Relaxed structures from a DFT study of an adlayer of C6H6 on Mo/N-terminated β-Mo2N(001)

They can include metastable forms and reference structures, such as a clean host or a free molecule. Learned potentials proposed many of the starting structures, and made any amorphous part.

A slab (C24H24Mo108N54), relaxed in rev-vdW-DF2 with the first 108 atoms held:
210
Lattice="12.7318 0 0 0 12.7318 0 0 0 30" pbc="T T F"
Mo 2.132 0 6
Mo 6.376 0 6
Mo 10.62 0 6
Mo 2.132 4.244 6
Mo 6.376 4.244 6
Mo 10.62 4.244 6
Mo 2.132 8.488 6
Mo 6.376 8.488 6
Mo 10.62 8.488 6
N 0.01 0 6.094
N 4.254 0 6.094
N 8.498 0 6.094
N 0.01 4.244 6.094
N 4.254 4.244 6.094
N 8.498 4.244 6.094
N 0.01 8.488 6.094
N 4.254 8.488 6.094
N 8.498 8.488 6.094
Mo 0.01 2.122 6.189
Mo 4.254 2.122 6.189
Mo 8.498 2.122 6.189
Mo 0.01 6.366 6.189
Mo 4.254 6.366 6.189
Mo 8.498 6.366 6.189
Mo 0.01 10.61 6.189
Mo 4.254 10.61 6.189
Mo 8.498 10.61 6.189
Mo 2.132 2.122 7.997
Mo 6.376 2.122 7.997
Mo 10.62 2.122 7.997
Mo 2.132 6.366 7.997
Mo 6.376 6.366 7.997
Mo 10.62 6.366 7.997
Mo 2.132 10.61 7.997
Mo 6.376 10.61 7.997
Mo 10.62 10.61 7.997
N 2.132 0 8.091
N 6.376 0 8.091
N 10.62 0 8.091
N 2.132 4.244 8.091
N 6.376 4.244 8.091
N 10.62 4.244 8.091
N 2.132 8.488 8.091
N 6.376 8.488 8.091
N 10.62 8.488 8.091
Mo 0.01 0 8.185
Mo 4.254 0 8.185
Mo 8.498 0 8.185
Mo 0.01 4.244 8.185
Mo 4.254 4.244 8.185
Mo 8.498 4.244 8.185
Mo 0.01 8.488 8.185
Mo 4.254 8.488 8.185
Mo 8.498 8.488 8.185
Mo 0.01 2.122 9.993
Mo 4.254 2.122 9.993
Mo 8.498 2.122 9.993
Mo 0.01 6.366 9.993
Mo 4.254 6.366 9.993
Mo 8.498 6.366 9.993
Mo 0.01 10.61 9.993
Mo 4.254 10.61 9.993
Mo 8.498 10.61 9.993
N 2.132 2.122 10.088
N 6.376 2.122 10.088
N 10.62 2.122 10.088
N 2.132 6.366 10.088
N 6.376 6.366 10.088
N 10.62 6.366 10.088
N 2.132 10.61 10.088
N 6.376 10.61 10.088
N 10.62 10.61 10.088
Mo 2.132 0 10.182
Mo 6.376 0 10.182
Mo 10.62 0 10.182
Mo 2.132 4.244 10.182
Mo 6.376 4.244 10.182
Mo 10.62 4.244 10.182
Mo 2.132 8.488 10.182
Mo 6.376 8.488 10.182
Mo 10.62 8.488 10.182
Mo 0.01 0 11.99
Mo 4.254 0 11.99
Mo 8.498 0 11.99
Mo 0.01 4.244 11.99
Mo 4.254 4.244 11.99
Mo 8.498 4.244 11.99
Mo 0.01 8.488 11.99
Mo 4.254 8.488 11.99
Mo 8.498 8.488 11.99
N 0.01 2.122 12.084
N 4.254 2.122 12.084
N 8.498 2.122 12.084
N 0.01 6.366 12.084
N 4.254 6.366 12.084
N 8.498 6.366 12.084
N 0.01 10.61 12.084
N 4.254 10.61 12.084
N 8.498 10.61 12.084
Mo 2.132 2.122 12.178
Mo 6.376 2.122 12.178
Mo 10.62 2.122 12.178
Mo 2.132 6.366 12.178
Mo 6.376 6.366 12.178
Mo 10.62 6.366 12.178
Mo 2.132 10.61 12.178
Mo 6.376 10.61 12.178
Mo 10.62 10.61 12.178
Mo 2.13 4.229 13.915
Mo 6.378 8.503 13.915
N 0.008 0.007 14.036
N 4.267 4.242 14.02
N 12.724 4.239 14.029
N 8.496 4.257 14.046
N 0.012 8.475 14.046
N 4.241 8.49 14.02
N 8.516 8.493 14.029
N 8.501 12.725 14.036
N 4.254 0 14.068
Mo 10.62 0 14.067
Mo 6.399 0.014 14.178
Mo 8.471 2.147 14.234
Mo 6.368 4.246 14.176
Mo 10.619 4.244 14.206
Mo 2.14 8.486 14.176
Mo 10.621 8.488 14.206
Mo 0.037 10.584 14.234
Mo 2.11 12.717 14.178
Mo 0.004 2.118 14.256
Mo 4.236 2.123 14.252
Mo 4.254 6.366 14.256
Mo 8.538 6.375 14.277
Mo 12.702 6.357 14.276
Mo 4.272 10.609 14.252
Mo 8.504 10.614 14.256
N 2.112 4.219 15.917
N 6.397 8.513 15.917
Mo 4.254 0 16.047
Mo 2.129 2.15 15.987
Mo 6.437 2.152 16.017
Mo 2.125 6.29 15.987
Mo 6.384 6.441 15.988
Mo 10.62 6.366 16.007
Mo 2.072 10.579 16.017
Mo 6.379 10.582 15.987
N 10.62 0 16.143
Mo 8.44 0.108 16.062
Mo 10.508 2.101 16.103
Mo 4.257 4.236 16.081
Mo 12.703 4.217 16.086
Mo 4.251 8.494 16.081
Mo 8.538 8.516 16.086
Mo 10.732 10.631 16.103
Mo 0.069 12.623 16.063
Mo 8.458 4.116 16.181
Mo 0.05 8.616 16.181
N 6.331 0.018 16.339
N 6.329 4.309 16.303
N 10.593 4.274 16.334
N 2.18 8.423 16.302
N 10.648 8.458 16.333
N 2.178 12.713 16.339
C 8.984 1.563 17.816
C 7.954 2.614 17.834
C 0.555 10.116 17.834
C 12.258 11.169 17.816
H 6.883 2.256 18.028
H 1.627 10.474 18.029
H 8.631 0.505 18.1
H 12.612 12.226 18.1
C 2.147 2.697 18.155
C 2.164 5.657 18.157
C 6.355 7.075 18.157
C 6.351 10.035 18.156
C 0.911 3.481 18.27
C 3.398 3.455 18.272
C 0.911 4.89 18.291
C 3.41 4.866 18.263
C 5.104 7.857 18.264
C 7.604 7.851 18.29
C 5.105 9.268 18.271
C 7.593 9.261 18.272
C 10.288 1.886 18.397
C 10.953 10.847 18.396
C 8.241 3.9 18.461
C 0.266 8.83 18.46
H 4.284 2.925 18.632
H 0.015 2.951 18.586
H 4.216 9.791 18.633
H 8.485 9.798 18.585
H 10.933 1.044 18.663
H 2.133 1.725 18.666
H 7.384 4.512 18.744
H 0.026 5.409 18.672
H 4.301 5.36 18.656
H 6.342 6.138 18.727
H 2.183 6.594 18.727
H 8.492 7.339 18.674
H 4.217 7.355 18.653
H 1.122 8.217 18.745
H 6.358 11.007 18.668
H 10.31 11.69 18.663
C 10.402 3.064 19.229
C 9.44 4.029 19.248
C 11.798 8.702 19.246
C 10.837 9.668 19.226
H 11.276 3.165 19.874
H 9.551 4.91 19.887
H 11.684 7.821 19.883
H 9.961 9.568 19.87

A slab (C30H30Mo108N54), relaxed in rev-vdW-DF2 with the first 108 atoms held:
222
Lattice="12.7318 0 0 0 12.7318 0 0 0 30" pbc="T T F"
Mo 2.132 0 6
Mo 6.376 0 6
Mo 10.62 0 6
Mo 2.132 4.244 6
Mo 6.376 4.244 6
Mo 10.62 4.244 6
Mo 2.132 8.488 6
Mo 6.376 8.488 6
Mo 10.62 8.488 6
N 0.01 0 6.094
N 4.254 0 6.094
N 8.498 0 6.094
N 0.01 4.244 6.094
N 4.254 4.244 6.094
N 8.498 4.244 6.094
N 0.01 8.488 6.094
N 4.254 8.488 6.094
N 8.498 8.488 6.094
Mo 0.01 2.122 6.189
Mo 4.254 2.122 6.189
Mo 8.498 2.122 6.189
Mo 0.01 6.366 6.189
Mo 4.254 6.366 6.189
Mo 8.498 6.366 6.189
Mo 0.01 10.61 6.189
Mo 4.254 10.61 6.189
Mo 8.498 10.61 6.189
Mo 2.132 2.122 7.997
Mo 6.376 2.122 7.997
Mo 10.62 2.122 7.997
Mo 2.132 6.366 7.997
Mo 6.376 6.366 7.997
Mo 10.62 6.366 7.997
Mo 2.132 10.61 7.997
Mo 6.376 10.61 7.997
Mo 10.62 10.61 7.997
N 2.132 0 8.091
N 6.376 0 8.091
N 10.62 0 8.091
N 2.132 4.244 8.091
N 6.376 4.244 8.091
N 10.62 4.244 8.091
N 2.132 8.488 8.091
N 6.376 8.488 8.091
N 10.62 8.488 8.091
Mo 0.01 0 8.185
Mo 4.254 0 8.185
Mo 8.498 0 8.185
Mo 0.01 4.244 8.185
Mo 4.254 4.244 8.185
Mo 8.498 4.244 8.185
Mo 0.01 8.488 8.185
Mo 4.254 8.488 8.185
Mo 8.498 8.488 8.185
Mo 0.01 2.122 9.993
Mo 4.254 2.122 9.993
Mo 8.498 2.122 9.993
Mo 0.01 6.366 9.993
Mo 4.254 6.366 9.993
Mo 8.498 6.366 9.993
Mo 0.01 10.61 9.993
Mo 4.254 10.61 9.993
Mo 8.498 10.61 9.993
N 2.132 2.122 10.088
N 6.376 2.122 10.088
N 10.62 2.122 10.088
N 2.132 6.366 10.088
N 6.376 6.366 10.088
N 10.62 6.366 10.088
N 2.132 10.61 10.088
N 6.376 10.61 10.088
N 10.62 10.61 10.088
Mo 2.132 0 10.182
Mo 6.376 0 10.182
Mo 10.62 0 10.182
Mo 2.132 4.244 10.182
Mo 6.376 4.244 10.182
Mo 10.62 4.244 10.182
Mo 2.132 8.488 10.182
Mo 6.376 8.488 10.182
Mo 10.62 8.488 10.182
Mo 0.01 0 11.99
Mo 4.254 0 11.99
Mo 8.498 0 11.99
Mo 0.01 4.244 11.99
Mo 4.254 4.244 11.99
Mo 8.498 4.244 11.99
Mo 0.01 8.488 11.99
Mo 4.254 8.488 11.99
Mo 8.498 8.488 11.99
N 0.01 2.122 12.084
N 4.254 2.122 12.084
N 8.498 2.122 12.084
N 0.01 6.366 12.084
N 4.254 6.366 12.084
N 8.498 6.366 12.084
N 0.01 10.61 12.084
N 4.254 10.61 12.084
N 8.498 10.61 12.084
Mo 2.132 2.122 12.178
Mo 6.376 2.122 12.178
Mo 10.62 2.122 12.178
Mo 2.132 6.366 12.178
Mo 6.376 6.366 12.178
Mo 10.62 6.366 12.178
Mo 2.132 10.61 12.178
Mo 6.376 10.61 12.178
Mo 10.62 10.61 12.178
Mo 6.377 0 13.911
Mo 10.62 4.246 13.913
Mo 2.132 8.487 13.906
N 4.248 0.003 14.042
N 0.016 4.242 14.043
N 8.492 4.247 14.04
N 0.004 8.492 14.044
N 4.26 8.484 14.045
N 8.505 12.729 14.038
N 0.01 0.001 14.074
N 4.253 4.243 14.075
N 8.498 8.489 14.079
Mo 2.161 0.02 14.193
Mo 2.101 4.229 14.198
Mo 6.405 4.262 14.192
Mo 6.345 8.47 14.194
Mo 10.65 8.51 14.194
Mo 10.59 12.716 14.195
Mo 0.045 2.122 14.279
Mo 4.218 2.123 14.276
Mo 8.497 2.122 14.264
Mo 0.012 6.366 14.262
Mo 4.289 6.364 14.277
Mo 8.461 6.367 14.271
Mo 4.255 10.61 14.262
Mo 8.537 10.61 14.271
Mo 12.704 10.613 14.275
N 10.617 4.248 15.919
N 2.133 8.487 15.91
N 6.377 12.729 15.916
Mo 2.138 2.123 16.003
Mo 6.372 2.064 15.997
Mo 10.622 2.18 16.002
Mo 10.613 6.318 15.996
Mo 2.136 6.421 16.001
Mo 6.38 6.368 16.002
Mo 2.127 10.554 15.99
Mo 10.622 10.609 16.006
Mo 6.382 10.66 15.999
Mo 0.015 0.004 16.073
Mo 4.209 0 16.104
Mo 0.053 4.245 16.107
Mo 4.258 4.243 16.072
Mo 8.449 4.249 16.102
Mo 4.308 8.485 16.106
Mo 8.498 8.488 16.058
Mo 12.689 8.49 16.103
Mo 8.543 12.725 16.101
N 2.103 0.011 16.368
N 2.161 4.23 16.372
N 6.345 4.255 16.368
N 6.414 8.473 16.388
N 10.583 8.504 16.387
N 10.65 12.72 16.368
C 2.196 9.976 18.144
H 12.475 0.848 18.213
C 6.458 1.462 18.155
C 10.548 2.795 18.165
H 3.979 5.067 18.224
C 10.658 5.753 18.157
C 2.064 7.025 18.162
C 6.313 11.242 18.159
C 7.674 0.626 18.267
C 5.179 0.759 18.286
C 11.82 3.521 18.298
C 9.322 3.621 18.271
C 11.881 4.931 18.274
C 9.386 5.032 18.284
C 3.342 7.739 18.294
C 0.845 7.86 18.263
C 3.412 9.148 18.265
C 0.918 9.27 18.272
C 7.593 11.947 18.287
C 5.097 12.081 18.27
H 0.063 9.838 18.642
H 8.574 1.086 18.681
H 4.33 1.334 18.662
H 10.508 1.856 18.731
H 6.496 2.42 18.683
H 12.676 2.977 18.707
H 8.427 3.154 18.684
H 0.046 5.4 18.68
H 8.526 5.596 18.655
H 2.018 6.083 18.724
H 10.686 6.718 18.68
H 4.197 7.192 18.698
H 12.678 7.406 18.683
H 4.311 9.61 18.674
H 6.276 10.281 18.691
H 2.23 10.94 18.66
H 8.446 11.374 18.661
H 4.195 11.626 18.682
C 12.692 0.2 19.082
C 4.226 4.456 19.111
H 10.708 12.084 19.137
H 2.255 3.584 19.241
H 6.244 5.213 19.22
H 1.992 0.907 19.255
C 11.683 12.135 19.628
C 1.208 0.288 19.7
C 3.242 3.665 19.707
C 5.484 4.59 19.699
C 11.931 11.414 20.797
C 3.525 2.997 20.9
C 5.766 3.918 20.89
C 1.453 12.301 20.871
H 11.15 10.783 21.225
H 2.758 2.381 21.374
H 6.751 4.014 21.35
C 0.45 11.496 21.416
H 2.432 12.358 21.352
C 4.787 3.12 21.486
H 0.644 10.925 22.325
H 5.008 2.593 22.416

A slab (C30H30Mo108N54), relaxed in rev-vdW-DF2 with the first 108 atoms held:
222
Lattice="12.7318 0 0 0 12.7318 0 0 0 30" pbc="T T F"
Mo 2.132 0 6
Mo 6.376 0 6
Mo 10.62 0 6
Mo 2.132 4.244 6
Mo 6.376 4.244 6
Mo 10.62 4.244 6
Mo 2.132 8.488 6
Mo 6.376 8.488 6
Mo 10.62 8.488 6
N 0.01 0 6.094
N 4.254 0 6.094
N 8.498 0 6.094
N 0.01 4.244 6.094
N 4.254 4.244 6.094
N 8.498 4.244 6.094
N 0.01 8.488 6.094
N 4.254 8.488 6.094
N 8.498 8.488 6.094
Mo 0.01 2.122 6.189
Mo 4.254 2.122 6.189
Mo 8.498 2.122 6.189
Mo 0.01 6.366 6.189
Mo 4.254 6.366 6.189
Mo 8.498 6.366 6.189
Mo 0.01 10.61 6.189
Mo 4.254 10.61 6.189
Mo 8.498 10.61 6.189
Mo 2.132 2.122 7.997
Mo 6.376 2.122 7.997
Mo 10.62 2.122 7.997
Mo 2.132 6.366 7.997
Mo 6.376 6.366 7.997
Mo 10.62 6.366 7.997
Mo 2.132 10.61 7.997
Mo 6.376 10.61 7.997
Mo 10.62 10.61 7.997
N 2.132 0 8.091
N 6.376 0 8.091
N 10.62 0 8.091
N 2.132 4.244 8.091
N 6.376 4.244 8.091
N 10.62 4.244 8.091
N 2.132 8.488 8.091
N 6.376 8.488 8.091
N 10.62 8.488 8.091
Mo 0.01 0 8.185
Mo 4.254 0 8.185
Mo 8.498 0 8.185
Mo 0.01 4.244 8.185
Mo 4.254 4.244 8.185
Mo 8.498 4.244 8.185
Mo 0.01 8.488 8.185
Mo 4.254 8.488 8.185
Mo 8.498 8.488 8.185
Mo 0.01 2.122 9.993
Mo 4.254 2.122 9.993
Mo 8.498 2.122 9.993
Mo 0.01 6.366 9.993
Mo 4.254 6.366 9.993
Mo 8.498 6.366 9.993
Mo 0.01 10.61 9.993
Mo 4.254 10.61 9.993
Mo 8.498 10.61 9.993
N 2.132 2.122 10.088
N 6.376 2.122 10.088
N 10.62 2.122 10.088
N 2.132 6.366 10.088
N 6.376 6.366 10.088
N 10.62 6.366 10.088
N 2.132 10.61 10.088
N 6.376 10.61 10.088
N 10.62 10.61 10.088
Mo 2.132 0 10.182
Mo 6.376 0 10.182
Mo 10.62 0 10.182
Mo 2.132 4.244 10.182
Mo 6.376 4.244 10.182
Mo 10.62 4.244 10.182
Mo 2.132 8.488 10.182
Mo 6.376 8.488 10.182
Mo 10.62 8.488 10.182
Mo 0.01 0 11.99
Mo 4.254 0 11.99
Mo 8.498 0 11.99
Mo 0.01 4.244 11.99
Mo 4.254 4.244 11.99
Mo 8.498 4.244 11.99
Mo 0.01 8.488 11.99
Mo 4.254 8.488 11.99
Mo 8.498 8.488 11.99
N 0.01 2.122 12.084
N 4.254 2.122 12.084
N 8.498 2.122 12.084
N 0.01 6.366 12.084
N 4.254 6.366 12.084
N 8.498 6.366 12.084
N 0.01 10.61 12.084
N 4.254 10.61 12.084
N 8.498 10.61 12.084
Mo 2.132 2.122 12.178
Mo 6.376 2.122 12.178
Mo 10.62 2.122 12.178
Mo 2.132 6.366 12.178
Mo 6.376 6.366 12.178
Mo 10.62 6.366 12.178
Mo 2.132 10.61 12.178
Mo 6.376 10.61 12.178
Mo 10.62 10.61 12.178
Mo 6.377 -0.001 13.91
Mo 10.62 4.246 13.913
Mo 2.132 8.487 13.906
N 4.248 0.003 14.042
N 0.016 4.242 14.043
N 8.492 4.247 14.04
N 0.004 8.492 14.044
N 4.259 8.484 14.045
N 8.505 12.729 14.039
N 0.01 0.001 14.075
N 4.253 4.243 14.075
N 8.497 8.489 14.079
Mo 2.161 0.02 14.194
Mo 2.101 4.229 14.198
Mo 6.405 4.261 14.191
Mo 6.345 8.469 14.194
Mo 10.65 8.511 14.194
Mo 10.589 12.716 14.194
Mo 0.045 2.122 14.279
Mo 4.218 2.122 14.277
Mo 8.498 2.122 14.263
Mo 0.012 6.367 14.263
Mo 4.289 6.363 14.276
Mo 8.46 6.367 14.271
Mo 4.253 10.609 14.262
Mo 8.537 10.61 14.272
Mo 12.703 10.612 14.275
N 10.616 4.249 15.919
N 2.133 8.487 15.911
N 6.377 12.728 15.915
Mo 2.137 2.123 16.004
Mo 6.371 2.064 15.997
Mo 10.621 2.181 16.003
Mo 10.612 6.319 15.996
Mo 2.136 6.421 16.002
Mo 6.38 6.368 16.001
Mo 2.126 10.554 15.991
Mo 10.622 10.61 16.007
Mo 6.382 10.659 15.998
Mo 0.015 0.003 16.072
Mo 0.051 4.246 16.107
Mo 4.257 4.243 16.072
Mo 8.447 4.249 16.102
Mo 4.308 8.483 16.106
Mo 8.497 8.488 16.058
Mo 12.688 8.492 16.104
Mo 4.208 12.729 16.103
Mo 8.542 12.728 16.101
N 2.103 0.011 16.372
N 2.159 4.23 16.373
N 6.343 4.254 16.366
N 6.413 8.472 16.387
N 10.582 8.505 16.387
N 10.651 12.723 16.367
C 2.208 9.975 18.145
H 12.525 0.842 18.245
C 6.441 1.461 18.155
C 10.546 2.798 18.166
H 3.891 5.041 18.247
C 10.655 5.755 18.157
C 2.054 7.026 18.164
C 6.324 11.238 18.158
C 7.664 0.636 18.27
C 5.168 0.744 18.281
C 11.818 3.525 18.299
C 9.32 3.623 18.271
C 11.878 4.934 18.274
C 9.383 5.034 18.284
C 3.336 7.73 18.293
C 0.84 7.87 18.264
C 3.419 9.138 18.264
C 0.925 9.28 18.274
C 7.598 11.956 18.286
C 5.102 12.066 18.267
H 0.074 9.856 18.642
H 8.56 1.104 18.682
H 4.312 1.308 18.656
H 10.508 1.859 18.732
H 6.469 2.42 18.685
H 12.674 2.982 18.707
H 8.423 3.157 18.684
H 0.043 5.405 18.679
H 8.521 5.597 18.653
H 2 6.084 18.726
H 10.682 6.721 18.68
H 4.188 7.176 18.695
H 12.67 7.424 18.687
H 4.321 9.592 18.676
H 6.294 10.277 18.69
H 2.249 10.94 18.66
H 8.454 11.391 18.664
H 4.202 11.602 18.675
H 10.627 12.161 19.028
C 12.654 0.165 19.109
C 4.24 4.46 19.118
H 6.176 5.413 19.137
H 2.372 3.399 19.34
H 1.978 0.747 19.415
C 5.507 4.713 19.646
C 11.572 12.144 19.575
C 1.135 0.165 19.797
C 3.37 3.572 19.755
C 11.711 11.382 20.736
C 5.915 4.063 20.811
C 3.779 2.924 20.921
C 1.27 12.136 20.96
H 10.871 10.788 21.102
H 6.908 4.253 21.223
H 3.103 2.23 21.425
C 5.051 3.166 21.445
C 0.194 11.378 21.426
H 2.221 12.124 21.497
H 0.306 10.777 22.33
H 5.371 2.654 22.353

A slab (C30H30Mo108N54), relaxed in rev-vdW-DF2 with the first 108 atoms held:
222
Lattice="12.7318 0 0 0 12.7318 0 0 0 30" pbc="T T F"
Mo 2.132 0 6
Mo 6.376 0 6
Mo 10.62 0 6
Mo 2.132 4.244 6
Mo 6.376 4.244 6
Mo 10.62 4.244 6
Mo 2.132 8.488 6
Mo 6.376 8.488 6
Mo 10.62 8.488 6
N 0.01 0 6.094
N 4.254 0 6.094
N 8.498 0 6.094
N 0.01 4.244 6.094
N 4.254 4.244 6.094
N 8.498 4.244 6.094
N 0.01 8.488 6.094
N 4.254 8.488 6.094
N 8.498 8.488 6.094
Mo 0.01 2.122 6.189
Mo 4.254 2.122 6.189
Mo 8.498 2.122 6.189
Mo 0.01 6.366 6.189
Mo 4.254 6.366 6.189
Mo 8.498 6.366 6.189
Mo 0.01 10.61 6.189
Mo 4.254 10.61 6.189
Mo 8.498 10.61 6.189
Mo 2.132 2.122 7.997
Mo 6.376 2.122 7.997
Mo 10.62 2.122 7.997
Mo 2.132 6.366 7.997
Mo 6.376 6.366 7.997
Mo 10.62 6.366 7.997
Mo 2.132 10.61 7.997
Mo 6.376 10.61 7.997
Mo 10.62 10.61 7.997
N 2.132 0 8.091
N 6.376 0 8.091
N 10.62 0 8.091
N 2.132 4.244 8.091
N 6.376 4.244 8.091
N 10.62 4.244 8.091
N 2.132 8.488 8.091
N 6.376 8.488 8.091
N 10.62 8.488 8.091
Mo 0.01 0 8.185
Mo 4.254 0 8.185
Mo 8.498 0 8.185
Mo 0.01 4.244 8.185
Mo 4.254 4.244 8.185
Mo 8.498 4.244 8.185
Mo 0.01 8.488 8.185
Mo 4.254 8.488 8.185
Mo 8.498 8.488 8.185
Mo 0.01 2.122 9.993
Mo 4.254 2.122 9.993
Mo 8.498 2.122 9.993
Mo 0.01 6.366 9.993
Mo 4.254 6.366 9.993
Mo 8.498 6.366 9.993
Mo 0.01 10.61 9.993
Mo 4.254 10.61 9.993
Mo 8.498 10.61 9.993
N 2.132 2.122 10.088
N 6.376 2.122 10.088
N 10.62 2.122 10.088
N 2.132 6.366 10.088
N 6.376 6.366 10.088
N 10.62 6.366 10.088
N 2.132 10.61 10.088
N 6.376 10.61 10.088
N 10.62 10.61 10.088
Mo 2.132 0 10.182
Mo 6.376 0 10.182
Mo 10.62 0 10.182
Mo 2.132 4.244 10.182
Mo 6.376 4.244 10.182
Mo 10.62 4.244 10.182
Mo 2.132 8.488 10.182
Mo 6.376 8.488 10.182
Mo 10.62 8.488 10.182
Mo 0.01 0 11.99
Mo 4.254 0 11.99
Mo 8.498 0 11.99
Mo 0.01 4.244 11.99
Mo 4.254 4.244 11.99
Mo 8.498 4.244 11.99
Mo 0.01 8.488 11.99
Mo 4.254 8.488 11.99
Mo 8.498 8.488 11.99
N 0.01 2.122 12.084
N 4.254 2.122 12.084
N 8.498 2.122 12.084
N 0.01 6.366 12.084
N 4.254 6.366 12.084
N 8.498 6.366 12.084
N 0.01 10.61 12.084
N 4.254 10.61 12.084
N 8.498 10.61 12.084
Mo 2.132 2.122 12.178
Mo 6.376 2.122 12.178
Mo 10.62 2.122 12.178
Mo 2.132 6.366 12.178
Mo 6.376 6.366 12.178
Mo 10.62 6.366 12.178
Mo 2.132 10.61 12.178
Mo 6.376 10.61 12.178
Mo 10.62 10.61 12.178
Mo 2.131 0.006 13.914
N 4.255 0.013 14.03
N 12.729 0 14.024
N 4.24 4.246 14.032
N 8.499 4.251 14.016
N -0.001 8.497 14.044
N 4.248 8.496 14.025
N 8.497 8.493 14.049
N 8.504 12.73 14.04
N 0.007 4.24 14.052
Mo 6.382 4.243 14.1
Mo 10.619 4.239 14.066
Mo 2.153 8.489 14.126
Mo 6.387 8.483 14.081
Mo 2.114 4.227 14.167
Mo 12.7 6.373 14.219
Mo 10.586 8.499 14.185
Mo 6.356 12.726 14.154
Mo 10.643 12.668 14.19
Mo 0.039 2.131 14.262
Mo 8.496 2.115 14.266
Mo 4.222 2.15 14.268
Mo 8.497 6.349 14.265
Mo 4.26 6.375 14.272
Mo 4.295 10.604 14.266
Mo 8.5 10.63 14.277
Mo 12.73 10.605 14.262
Mo 6.357 10.599 15.938
N 2.132 12.728 15.921
Mo 2.129 2.067 15.993
Mo 6.405 2.137 15.985
Mo 10.554 2.088 15.989
Mo 10.691 6.321 16
Mo 2.2 6.39 15.978
Mo 6.345 6.383 15.975
Mo 0.043 8.477 16.031
Mo 2.124 10.662 15.982
Mo 12.726 0.011 16.084
Mo 8.471 0.099 16.111
Mo 8.484 4.206 16.085
N 10.633 4.186 16.115
Mo 4.241 4.33 16.102
Mo 0.068 4.429 16.136
Mo 4.266 8.475 16.098
Mo 8.574 8.572 16.14
Mo 10.565 10.565 16.084
Mo 4.277 12.729 16.088
N 6.358 4.25 16.167
N 2.128 8.523 16.242
N 6.424 8.515 16.164
N 2.137 4.216 16.276
N 10.692 8.422 16.304
N 6.361 12.687 16.275
N 10.615 12.668 16.294
H 10.725 5.928 17.884
C 11.897 5.774 18.003
H 8.262 10.865 17.96
C 2.947 6.436 18.072
C 8.972 10.049 18.125
C 2.185 1.48 18.161
C 9.902 2.064 18.188
C 6.94 2.255 18.197
H 11.656 3.597 18.227
C 5.849 6.403 18.217
C 2.099 11.25 18.155
C 0.916 0.747 18.275
C 3.412 0.668 18.284
C 3.367 11.988 18.293
C 0.871 12.066 18.265
C 9.017 0.894 18.418
C 9.192 3.33 18.414
C 7.821 3.43 18.392
C 3.674 5.203 18.381
C 5.078 7.636 18.446
C 3.705 7.66 18.367
H 12.205 7.903 18.414
H 7.367 8.607 18.435
C 7.641 1.001 18.452
C 12.26 4.458 18.495
C 5.046 5.192 18.45
H 1.946 6.456 18.499
C 8.44 8.763 18.52
H 10.655 11.43 18.484
H 0.043 1.293 18.641
C 10.289 10.408 18.608
H 4.306 1.16 18.676
H 5.972 2.328 18.713
H 2.212 2.44 18.691
H 3.111 4.337 18.736
H 7.392 4.372 18.73
H 6.834 6.393 18.701
C 12.477 6.886 18.717
H 3.165 8.544 18.716
H 2.057 10.301 18.706
H 4.235 11.439 18.669
H 12.713 11.574 18.657
H 7.054 0.14 18.785
H 10.834 1.982 18.772
H 9.758 4.199 18.754
H 5.528 4.293 18.826
H 5.585 8.528 18.819
H 9.46 12.725 18.838
C 9.144 7.969 19.45
C 10.934 9.59 19.531
C 0.349 4.316 19.646
H 8.68 7.049 19.818
C 0.508 6.713 19.85
H 0.554 3.309 20.018
C 10.352 8.389 19.98
H 11.884 9.922 19.962
C 0.806 5.414 20.342
H 0.889 7.591 20.379
H 10.847 7.798 20.749
H 1.397 5.294 21.25
